Relaxed structures from a DFT study of a vacancy of Sc next to interstitial H in Sc2O3 (Ia-3)

They can include metastable forms and reference structures, such as a clean host or a free molecule. Learned potentials proposed many of the starting structures, and made any amorphous part.

A periodic cell (HO96Sc63, charge -4), relaxed in DD-r2SCAN (23.5% exact exchange):
160
Lattice="0 9.7988 9.7988 -9.7988 -9.7988 0 0 -9.7988 9.7988" pbc="T T T"
O -1.492 -1.153 1.078
O -3.824 -3.359 1.226
O -6.05 -5.953 1.518
Sc -4.526 -4.889 2.441
Sc -2.441 -2.445 2.44
Sc -0.338 0.008 2.448
Sc -7.341 -7.341 2.459
O -8.63 -8.719 3.393
O -6.053 -3.833 3.389
O -3.741 -1.06 3.391
O -5.954 -8.281 3.75
O -3.834 -6.41 3.747
O -1.058 -1.503 3.744
O -8.282 -6.05 3.847
O -1.519 1.155 3.842
O -3.382 -3.735 3.856
Sc -4.901 -2.454 4.542
Sc -0.032 2.476 4.556
Sc -7.328 -9.46 4.906
Sc -2.455 -5.257 4.899
Sc -7.359 -4.525 4.91
Sc -2.454 -0.363 4.894
Sc -0.01 -2.449 5.249
Sc -4.89 -7.358 5.274
O -8.33 -10.951 5.955
O -3.36 -8.574 5.976
O -6.411 -6.052 5.966
O -1.537 -3.737 5.961
O -3.396 1.1 5.956
O -8.734 -8.281 6.063
O -1.061 -6.408 6.06
O -5.945 -3.381 6.065
O -3.839 -1.536 6.062
O -1.108 3.322 6.063
O -8.7 -13.642 6.405
O -6.064 -8.712 6.427
O -3.736 -5.944 6.419
O -8.575 -3.823 6.44
O -1.178 -1.071 6.415
Sc -9.452 -9.795 7.344
Sc -7.355 -7.351 7.344
Sc -5.258 -4.9 7.345
Sc -0.364 -4.906 7.346
Sc -2.456 -2.455 7.344
Sc -2.437 2.412 7.345
Sc -0.371 4.948 7.319
Sc -7.388 -12.253 7.364
Sc -4.536 -9.853 7.382
Sc -2.446 -7.36 7.36
Sc -7.361 -2.44 7.354
Sc -4.551 -0.009 7.35
O -8.644 -15.757 8.282
O -6.133 -10.867 8.267
O -1.154 -8.721 8.308
O -8.637 -5.986 8.274
O -3.738 -3.839 8.264
O -6.057 -1.057 8.297
O -1.159 1.018 8.303
O -8.782 -11.296 8.642
O -3.81 -8.202 8.649
O -5.973 -6.407 8.637
O -1.072 -3.385 8.623
O -8.722 -1.492 8.647
O -3.846 1.47 8.648
O -6.477 -13.535 8.692
O -8.286 -8.641 8.729
O -1.504 -6.056 8.743
O -6.409 -3.74 8.74
O -3.386 -1.177 8.728
O -1.533 3.667 8.731
O -0.863 6.214 8.767
O -3.585 -10.832 8.937
Sc -4.851 -12.279 9.429
Sc -4.907 -2.453 9.436
Sc -0.013 2.452 9.432
Sc -9.791 -17.151 9.462
Sc -2.418 5.263 9.745
Sc -7.324 -15.042 9.768
Sc -7.348 -10.166 9.788
Sc -2.476 -9.458 9.8
Sc -7.374 -5.253 9.786
Sc -2.45 -4.55 9.79
Sc -7.352 -0.337 9.808
Sc -2.457 0.348 9.803
Sc -9.796 -12.254 10.148
Sc -4.894 2.472 10.138
Sc 0 7.324 10.141
Sc -4.894 -7.347 10.151
O -1.497 -1.158 10.817
O -8.282 -13.536 10.865
O -6.42 -8.643 10.854
O -3.385 -6.058 10.864
O -8.26 -3.746 10.889
O -3.844 -3.395 10.899
O -6.408 1.17 10.88
O -3.373 3.736 10.886
O -8.719 -16.206 10.969
O -5.987 -11.324 10.963
O -1.053 -8.267 10.988
O -8.745 -6.419 10.956
O -5.959 -1.518 10.955
O -1.072 1.514 10.958
O -8.641 -10.87 11.314
O -3.747 -8.709 11.339
O -6.077 -5.975 11.3
O -1.153 -3.845 11.269
O -8.611 -1.052 11.331
O -3.738 1.066 11.317
O -1.151 5.99 11.397
Sc -7.352 -12.254 12.244
Sc -5.254 -9.813 12.225
Sc -7.353 -7.352 12.246
Sc -4.542 -4.895 12.233
Sc -2.455 -2.436 12.211
Sc -2.456 2.445 12.247
Sc -9.461 -14.692 12.271
Sc -2.446 -7.324 12.28
Sc -9.448 -4.893 12.252
Sc -7.319 -2.445 12.274
Sc -5.244 -0.031 12.276
Sc -0.369 -0.012 12.251
O -3.737 -1.107 13.122
O -8.644 -8.745 13.18
O -1.158 -5.978 13.165
O -6.051 -3.866 13.192
O -1.164 3.827 13.192
O -3.303 -3.764 13.45
O -8.713 -13.171 13.535
O -5.976 -8.298 13.522
O -3.867 -6.407 13.548
O -8.735 -3.384 13.54
O -1.069 -1.532 13.467
O -6.407 -10.962 13.627
O -8.299 -6.076 13.623
O -6.435 -1.157 13.62
O -1.526 1.163 13.613
Sc -0.015 2.425 14.345
Sc -4.787 -2.568 14.458
Sc -7.347 -9.447 14.705
Sc -7.366 -4.541 14.703
Sc -2.481 -0.37 14.748
Sc -2.569 -5.14 14.813
Sc -4.896 -7.365 15.057
Sc -0.055 -2.418 15.063
H -3.983 -3.982 15.616
O -1.305 -3.842 15.588
O -6.407 -6.05 15.733
O -8.202 -10.949 15.789
O -6.149 -3.302 15.835
O -4.011 -1.304 15.757
O -8.71 -8.259 15.852
O -1.034 -0.862 16.014
O -6.059 -8.735 16.214
O -3.765 -6.149 16.296
Sc -5.141 -4.785 17.03
Sc -9.458 -9.798 17.123
Sc -7.325 -7.318 17.153
O -3.842 -4.01 18.294
O -5.979 -6.434 18.441
O -8.268 -8.61 18.546

A periodic cell (HO96Sc63), relaxed in r2SCAN:
160
Lattice="0 9.8338 9.8338 -9.8338 -9.8338 0 0 -9.8338 9.8338" pbc="T T T"
O -1.525 -1.17 1.069
O -3.865 -3.402 1.16
O -6.086 -5.99 1.519
Sc -7.372 -7.381 2.457
Sc -4.574 -4.912 2.461
Sc -2.486 -2.447 2.462
Sc -0.362 0.007 2.474
O -8.644 -8.785 3.396
O -6.085 -3.844 3.401
O -3.758 -1.094 3.437
O -3.866 -6.442 3.748
O -1.069 -1.535 3.744
O -5.973 -8.37 3.75
O -8.285 -6.094 3.848
O -3.406 -3.755 3.846
O -1.477 1.155 3.884
Sc -9.818 -7.377 4.572
Sc -4.924 -2.444 4.569
Sc -7.376 -9.497 4.918
Sc -2.473 -5.257 4.91
Sc -7.364 -4.565 4.926
Sc -2.465 -0.355 4.915
Sc -4.916 -7.376 5.272
Sc -0.013 -2.452 5.261
O -8.312 -11.01 5.968
O -3.389 -8.662 6.009
O -6.425 -6.094 5.987
O -1.52 -3.744 5.983
O -3.394 1.167 5.996
O -8.74 -8.324 6.081
O -1.074 -6.422 6.086
O -5.994 -3.396 6.097
O -3.851 -1.52 6.106
O -1.06 3.396 6.105
O -8.672 -13.691 6.437
O -6.078 -8.773 6.437
O -3.748 -5.983 6.436
O -8.672 -3.847 6.445
O -1.161 -1.067 6.434
Sc -7.383 -12.277 7.366
Sc -9.472 -9.824 7.373
Sc -4.584 -9.833 7.377
Sc -7.337 -7.365 7.42
Sc -2.432 -7.337 7.364
Sc -5.272 -4.932 7.414
Sc -0.358 -4.907 7.387
Sc -7.373 -2.45 7.372
Sc -2.456 -2.453 7.378
Sc -4.556 0 7.382
Sc -2.453 2.455 7.389
Sc -0.361 4.92 7.379
O -8.661 -15.811 8.316
O -6.085 -10.906 8.288
O -1.207 -8.749 8.318
O -8.682 -5.969 8.315
O -3.744 -3.839 8.321
O -6.084 -1.055 8.32
O -1.161 1.069 8.321
O -8.753 -11.354 8.65
O -6.437 -13.579 8.715
O -3.909 -8.253 8.667
O -6.036 -6.367 8.695
O -1.507 -6.069 8.749
O -1.046 -3.384 8.663
O -8.778 -1.508 8.665
O -3.843 1.524 8.672
O -1.084 6.441 8.663
O -3.409 -10.966 8.764
O -8.322 -8.658 8.761
O -6.445 -3.713 8.779
O -3.389 -1.159 8.774
O -1.52 3.751 8.779
H -4.584 -7.663 9.06
Sc -4.927 -12.28 9.474
Sc -9.821 -7.374 9.49
Sc -0.013 -7.369 9.491
Sc -4.905 -2.453 9.478
Sc -7.375 -15.098 9.834
Sc -7.391 -5.251 9.769
Sc -2.43 -4.547 9.838
Sc -7.377 -0.346 9.815
Sc -2.453 0.362 9.834
Sc -2.475 5.267 9.839
Sc -7.364 -10.152 9.868
Sc -2.495 -9.463 9.91
Sc -9.806 -12.286 10.188
Sc -4.918 2.457 10.187
Sc -0.036 7.385 10.171
O -8.29 -13.577 10.898
O -8.373 -3.728 10.862
O -1.512 -1.149 10.906
O -6.43 1.158 10.898
O -3.405 3.745 10.901
O -8.758 -16.266 11.003
O -5.976 -11.35 10.988
O -1.03 -8.325 11.011
O -8.714 -6.429 11
O -3.162 -5.988 11.022
O -3.808 -3.348 11.002
O -6.001 -1.532 10.997
O -1.059 1.535 11.011
O -6.615 -8.717 11.051
O -8.673 -1.064 11.349
O -8.674 -10.907 11.359
O -1.134 -3.805 11.377
O -3.75 1.058 11.353
O -1.189 5.977 11.351
O -3.631 -8.896 11.46
O -6.284 -5.433 11.833
Sc -7.454 -2.431 12.213
Sc -9.474 -14.751 12.307
Sc -7.36 -12.274 12.3
Sc -5.266 -9.755 12.25
Sc -7.403 -7.439 12.339
Sc -2.479 -7.42 12.277
Sc -4.312 -4.969 12.257
Sc -9.49 -4.924 12.278
Sc -2.423 -2.421 12.282
Sc -5.264 -0.018 12.28
Sc -0.342 0.007 12.29
Sc -2.468 2.466 12.292
O -6.292 -4.316 12.834
O -1.191 3.854 13.224
O -8.678 -8.767 13.269
O -1.138 -5.971 13.277
O -3.721 -1.037 13.254
O -8.758 -13.23 13.592
O -5.988 -8.283 13.623
O -3.808 -6.458 13.621
O -8.742 -3.401 13.579
O -1.052 -1.501 13.59
O -6.443 -10.989 13.69
O -8.394 -6.101 13.727
O -3.448 -3.736 13.699
O -6.412 -1.296 13.669
O -1.53 1.176 13.683
Sc -0.025 2.453 14.419
Sc -4.823 -2.385 14.465
Sc -7.366 -9.488 14.773
Sc -2.431 -5.288 14.774
Sc -7.473 -4.64 14.8
Sc -2.427 -0.318 14.761
Sc -9.824 -12.292 15.107
Sc -4.908 -7.382 15.123
O -8.325 -10.996 15.829
O -6.452 -6.102 15.832
O -1.53 -3.736 15.82
O -6.001 -3.444 15.775
O -8.778 -8.312 15.942
O -3.851 -1.502 15.935
O -6.086 -8.77 16.292
O -3.745 -5.986 16.289
O -1.174 -1.06 16.276
Sc -9.503 -9.822 17.225
Sc -7.381 -7.385 17.227
Sc -5.272 -4.922 17.192
Sc -2.444 -2.447 17.237
O -3.756 -3.831 18.132
O -5.975 -6.43 18.498
O -8.331 -8.66 18.615

A periodic cell (HO96Sc63, charge -2), relaxed in r2SCAN:
160
Lattice="0 9.8338 9.8338 -9.8338 -9.8338 0 0 -9.8338 9.8338" pbc="T T T"
O -1.526 -1.179 1.058
O -3.848 -3.404 1.171
O -6.076 -5.965 1.504
Sc -7.361 -7.416 2.541
Sc -4.562 -4.931 2.466
Sc -2.459 -2.456 2.452
Sc -0.347 0.026 2.46
O -8.8 -8.619 3.208
O -6.081 -3.838 3.395
O -3.752 -1.066 3.398
O -5.847 -8.208 3.651
O -1.076 -1.536 3.749
O -3.816 -6.404 3.759
O -8.312 -6.05 3.864
O -3.394 -3.737 3.858
O -1.561 1.156 3.854
Sc -9.775 -7.425 4.56
Sc -4.914 -2.457 4.564
Sc -2.474 -5.285 4.918
Sc -7.377 -4.548 4.916
Sc -2.453 -0.357 4.914
H -7.672 -10.668 5.247
Sc -4.985 -7.43 5.28
Sc -0.033 -2.491 5.25
O -8.27 -11.027 5.936
O -3.361 -8.676 5.981
O -6.448 -6.05 5.977
O -1.526 -3.751 5.988
O -3.402 1.164 5.99
O -1.062 -6.436 6.084
O -5.982 -3.377 6.088
O -3.841 -1.518 6.09
O -1.106 3.432 6.081
O -8.911 -8.221 6.195
O -8.674 -13.68 6.445
O -3.747 -5.985 6.448
O -8.67 -3.84 6.436
O -1.14 -1.077 6.428
O -5.962 -8.619 6.644
Sc -9.469 -9.766 7.335
Sc -7.39 -7.405 7.306
Sc -7.351 -12.327 7.413
Sc -4.569 -9.81 7.369
Sc -2.467 -7.378 7.37
Sc -5.273 -4.929 7.375
Sc -0.355 -4.924 7.379
Sc -7.375 -2.456 7.38
Sc -2.455 -2.453 7.383
Sc -4.562 0.004 7.383
Sc -2.45 2.46 7.368
Sc -0.357 4.908 7.371
O -8.665 -15.823 8.303
O -6.08 -10.929 8.319
O -1.161 -8.768 8.31
O -8.68 -5.959 8.34
O -3.746 -3.843 8.315
O -6.087 -1.06 8.311
O -1.177 1.062 8.319
O -8.758 -11.362 8.633
O -3.818 -8.306 8.686
O -5.981 -6.402 8.68
O -1.066 -3.397 8.664
O -8.772 -1.522 8.665
O -3.857 1.521 8.668
O -1.072 6.428 8.668
O -6.43 -13.597 8.777
O -3.394 -11.013 8.781
O -8.32 -8.669 8.788
O -1.516 -6.081 8.769
O -6.441 -3.735 8.767
O -3.397 -1.166 8.767
O -1.529 3.743 8.768
Sc -9.831 -17.205 9.493
Sc -4.905 -12.294 9.485
Sc -9.827 -7.376 9.475
Sc -4.928 -2.451 9.486
Sc -7.374 -10.186 9.813
Sc -2.458 -9.479 9.835
Sc -7.379 -5.272 9.824
Sc -2.461 -4.561 9.836
Sc -2.469 0.361 9.845
Sc -2.458 5.262 9.837
Sc -7.375 -15.122 9.858
Sc -7.375 -0.358 9.858
Sc -9.83 -12.286 10.177
Sc -4.921 -7.367 10.174
Sc -9.829 -2.465 10.195
Sc -4.932 2.437 10.214
O -8.309 -13.568 10.895
O -6.435 -8.669 10.898
O -3.401 -6.082 10.9
O -8.325 -3.763 10.902
O -1.516 -1.167 10.896
O -6.448 1.158 10.898
O -3.394 3.742 10.906
O -8.774 -16.236 10.989
O -5.978 -11.353 11.003
O -1.098 -8.305 10.983
O -8.765 -6.452 11.01
O -3.853 -3.395 11.001
O -6.002 -1.533 10.989
O -1.067 1.522 11.004
O -8.663 -10.894 11.337
O -1.166 -3.842 11.346
O -3.757 -8.767 11.358
O -6.086 -5.994 11.361
O -8.674 -1.085 11.352
O -3.747 1.056 11.354
O -1.172 5.975 11.359
Sc -9.48 -14.762 12.294
Sc -7.376 -12.29 12.287
Sc -5.27 -9.831 12.287
Sc -7.371 -7.377 12.287
Sc -2.454 -7.377 12.298
Sc -9.475 -4.924 12.288
Sc -4.564 -4.919 12.298
Sc -2.467 -2.454 12.295
Sc -7.36 -2.437 12.32
Sc -0.356 0.002 12.286
Sc -2.48 2.449 12.305
Sc -5.326 0.014 12.39
O -8.663 -8.774 13.23
O -1.172 -5.984 13.222
O -6.091 -3.898 13.245
O -3.736 -1.062 13.238
O -1.158 3.842 13.233
O -8.766 -13.211 13.576
O -5.984 -8.316 13.584
O -3.854 -6.44 13.586
O -8.777 -3.416 13.592
O -1.061 -1.52 13.578
O -6.438 -10.998 13.682
O -8.31 -6.096 13.687
O -3.392 -3.751 13.668
O -6.407 -1.254 13.668
O -1.511 1.162 13.682
Sc -4.939 -2.446 14.398
Sc -0.003 2.455 14.394
Sc -2.449 -5.274 14.744
Sc -7.376 -9.481 14.751
Sc -7.376 -4.572 14.756
Sc -2.464 -0.36 14.755
Sc -4.916 -7.378 15.107
Sc -0.002 -2.456 15.105
O -8.312 -10.998 15.818
O -6.443 -6.096 15.823
O -1.524 -3.735 15.812
O -8.767 -8.317 15.918
O -5.987 -3.418 15.935
O -3.844 -1.529 15.924
O -6.086 -8.772 16.268
O -3.762 -5.991 16.27
O -1.163 -1.071 16.275
Sc -9.48 -9.833 17.217
Sc -7.378 -7.382 17.219
Sc -5.27 -4.935 17.217
Sc -2.463 -2.456 17.211
O -3.749 -3.859 18.151
O -5.988 -6.453 18.501
O -8.317 -8.667 18.603

A periodic cell (HO96Sc63, charge -4), relaxed in r2SCAN:
160
Lattice="0 9.8338 9.8338 -9.8338 -9.8338 0 0 -9.8338 9.8338" pbc="T T T"
O -1.499 -1.16 1.078
O -3.841 -3.371 1.229
O -6.074 -5.972 1.524
Sc -2.449 -2.455 2.447
Sc -7.368 -7.367 2.467
Sc -4.541 -4.908 2.45
Sc -0.341 0.008 2.456
O -8.66 -8.752 3.404
O -6.077 -3.849 3.4
O -3.753 -1.062 3.403
O -5.973 -8.31 3.762
O -3.85 -6.434 3.759
O -1.059 -1.509 3.754
O -8.311 -6.073 3.863
O -3.393 -3.747 3.87
O -1.525 1.162 3.858
Sc -4.919 -2.463 4.557
Sc -0.033 2.485 4.57
Sc -7.355 -9.492 4.923
Sc -2.464 -5.278 4.917
Sc -7.385 -4.541 4.927
Sc -2.464 -0.366 4.911
Sc -4.908 -7.384 5.294
Sc -0.011 -2.457 5.269
O -8.359 -10.991 5.974
O -3.372 -8.606 5.995
O -6.435 -6.076 5.985
O -1.543 -3.749 5.98
O -3.408 1.107 5.975
O -8.768 -8.309 6.086
O -1.063 -6.432 6.083
O -5.965 -3.392 6.088
O -3.855 -1.542 6.086
O -1.111 3.335 6.085
O -8.728 -13.693 6.428
O -6.087 -8.747 6.45
O -3.748 -5.964 6.442
O -1.184 -1.072 6.439
O -8.606 -3.839 6.463
Sc -0.373 4.966 7.347
Sc -7.415 -12.298 7.392
Sc -4.551 -9.889 7.407
Sc -9.483 -9.83 7.37
Sc -7.381 -7.378 7.37
Sc -2.456 -7.387 7.387
Sc -5.279 -4.918 7.371
Sc -0.367 -4.924 7.372
Sc -2.465 -2.464 7.371
Sc -7.388 -2.448 7.38
Sc -4.566 -0.01 7.377
Sc -2.443 2.42 7.371
O -8.673 -15.811 8.31
O -6.154 -10.904 8.297
O -1.16 -8.757 8.336
O -8.666 -6.004 8.304
O -3.75 -3.855 8.292
O -6.081 -1.058 8.326
O -1.163 1.02 8.333
O -6.5 -13.583 8.724
O -8.815 -11.336 8.672
O -3.826 -8.231 8.678
O -5.991 -6.431 8.666
O -1.073 -3.396 8.652
O -8.758 -1.499 8.675
O -3.861 1.475 8.677
O -8.313 -8.67 8.762
O -1.509 -6.08 8.776
O -6.433 -3.752 8.773
O -3.397 -1.183 8.762
O -1.539 3.68 8.764
O -0.872 6.242 8.792
O -3.592 -10.876 8.963
Sc -9.827 -17.213 9.494
Sc -4.868 -12.321 9.462
Sc -4.924 -2.463 9.468
Sc -0.012 2.46 9.465
Sc -7.349 -15.098 9.802
Sc -7.374 -10.204 9.824
Sc -2.486 -9.49 9.834
Sc -7.4 -5.274 9.821
Sc -2.458 -4.565 9.825
Sc -7.38 -0.34 9.843
Sc -2.466 0.351 9.838
Sc -2.428 5.284 9.779
Sc -9.831 -12.298 10.186
Sc -4.911 -7.373 10.19
Sc -4.913 2.48 10.176
Sc -0.001 7.349 10.178
O -8.31 -13.582 10.901
O -6.443 -8.672 10.891
O -3.395 -6.082 10.901
O -8.29 -3.758 10.924
O -3.86 -3.406 10.941
O -1.503 -1.163 10.854
O -6.431 1.175 10.916
O -3.386 3.748 10.921
O -8.753 -16.264 11.01
O -6.005 -11.364 11.003
O -1.055 -8.296 11.029
O -8.779 -6.442 10.996
O -5.978 -1.524 10.996
O -1.073 1.521 10.999
O -6.099 -5.994 11.342
O -1.159 -3.86 11.31
O -8.67 -10.906 11.356
O -3.759 -8.744 11.379
O -8.64 -1.054 11.372
O -3.749 1.067 11.359
O -1.157 6.009 11.437
Sc -9.493 -14.745 12.314
Sc -7.379 -12.298 12.288
Sc -5.275 -9.847 12.27
Sc -7.379 -7.378 12.29
Sc -2.453 -7.35 12.325
Sc -9.48 -4.91 12.295
Sc -4.556 -4.913 12.277
Sc -7.344 -2.453 12.318
Sc -2.465 -2.442 12.255
Sc -5.265 -0.032 12.32
Sc -0.371 -0.011 12.295
Sc -2.465 2.454 12.291
O -8.673 -8.778 13.226
O -1.163 -5.996 13.21
O -6.073 -3.881 13.239
O -3.75 -1.11 13.17
O -1.169 3.843 13.238
O -3.311 -3.776 13.502
O -1.071 -1.538 13.515
O -8.748 -13.219 13.582
O -5.995 -8.327 13.57
O -3.882 -6.43 13.596
O -8.768 -3.395 13.587
O -6.432 -11.002 13.678
O -8.327 -6.099 13.674
O -6.459 -1.162 13.672
O -1.531 1.169 13.665
Sc -0.014 2.435 14.395
Sc -4.799 -2.579 14.508
Sc -7.374 -9.479 14.758
Sc -7.392 -4.555 14.755
Sc -2.488 -0.372 14.801
Sc -2.58 -5.161 14.871
Sc -4.914 -7.391 15.113
Sc -0.056 -2.427 15.118
H -3.999 -3.998 15.671
O -1.317 -3.849 15.651
O -8.232 -10.99 15.843
O -6.431 -6.072 15.787
O -4.018 -1.316 15.819
O -8.745 -8.289 15.91
O -6.167 -3.31 15.893
O -1.043 -0.871 16.077
O -6.083 -8.767 16.274
O -3.777 -6.166 16.359
Sc -5.161 -4.798 17.09
Sc -9.491 -9.834 17.184
Sc -7.351 -7.343 17.216
O -3.85 -4.017 18.352
O -5.997 -6.458 18.506
O -8.298 -8.64 18.614
